Relaxed surfaces of Zr2ZnN (P63/mmc)

Miller indices refer to the conventional cell with roughly a = 3.2 Å, c = 14.3 Å. A slab's termination, or an adsorbate's site, needn't be the most stable one. Unless it was free, the lattice is the bulk crystal's, which may come from another functional.

A (10-14) slab (10 N, 10 Zn and 20 Zr atoms), relaxed in r2SCAN with the first 16 atoms held:
40
Lattice="3.2819 0 0 0 18.0121 0 0 0 26.0681" pbc="T T F"
Zn 0 1.513 11.174
Zr 0 16.579 11.22
Zr 1.641 3.861 11.864
N 0 5.418 11.909
N 0 14.424 11.909
Zr 1.641 6.975 11.954
Zn 0 9.323 12.644
Zr 0 12.269 12.598
Zr 1.641 14.785 13.424
Zn 1.641 17.731 13.379
Zr 0 2.067 14.068
N 1.641 3.624 14.114
N 1.641 12.63 14.114
Zr 0 5.181 14.159
Zn 1.641 7.529 14.848
Zr 1.641 10.475 14.803
N 0 17.655 7.688
Zr 0 15.73 8.267
Zr 1.641 0.28 8.787
Zn 1.641 3.158 9.22
Zn 0 11.789 9.458
N 1.641 7.163 9.576
Zr 0 5.618 9.701
Zr 0 8.604 9.739
N 1.641 16.211 9.699
Zr 1.641 13.988 10.411
Zn 1.641 10.599 10.968
Zr 0 12.988 15.641
Zn 0 15.895 15.581
Zr 1.641 0.246 16.216
N 0 1.81 16.28
N 0 10.834 16.3
Zr 1.641 3.397 16.377
Zn 0 5.83 16.894
Zr 0 8.774 17.049
Zr 1.641 11.299 17.75
Zn 1.641 14.264 17.674
Zr 0 16.521 18.371
Zr 0 1.523 18.45
N 1.641 17.963 18.543

A (10-14) slab (10 N, 10 Zn and 20 Zr atoms), relaxed in r2SCAN with the first 14 atoms held:
40
Lattice="3.2819 0 0 0 18.0121 0 0 0 25.3787" pbc="T T F"
Zn 0 15.937 11.22
Zr 0 12.991 11.265
Zr 1.641 0.274 11.909
N 0 1.83 11.954
Zr 1.641 3.387 12
N 0 10.836 11.954
Zr 0 8.682 12.644
Zn 0 5.735 12.689
Zn 1.641 14.143 13.424
Zr 1.641 11.197 13.47
Zr 0 16.492 14.114
N 1.641 0.036 14.159
Zr 0 1.593 14.204
N 1.641 9.043 14.159
N 0 5.433 7.503
Zr 1.641 3.874 7.614
Zr 1.641 6.878 7.655
N 0 14.072 7.713
Zr 0 12.124 8.296
Zn 0 9.071 8.512
Zr 1.641 14.703 8.8
Zn 1.641 17.581 9.256
Zr 0 2.039 9.713
N 1.641 12.636 9.721
N 1.641 3.624 9.787
Zr 0 5.19 9.833
Zn 1.641 7.539 10.485
Zr 1.641 10.439 10.457
Zr 1.641 6.909 14.892
Zn 1.641 3.957 14.989
Zn 0 12.891 15.082
Zr 0 9.469 15.692
N 0 7.294 16.343
Zr 1.641 14.873 16.329
Zr 1.641 17.863 16.381
N 0 16.319 16.489
Zn 1.641 11.707 16.586
Zn 0 2.275 16.929
Zr 0 5.221 17.147
Zr 1.641 7.714 17.795
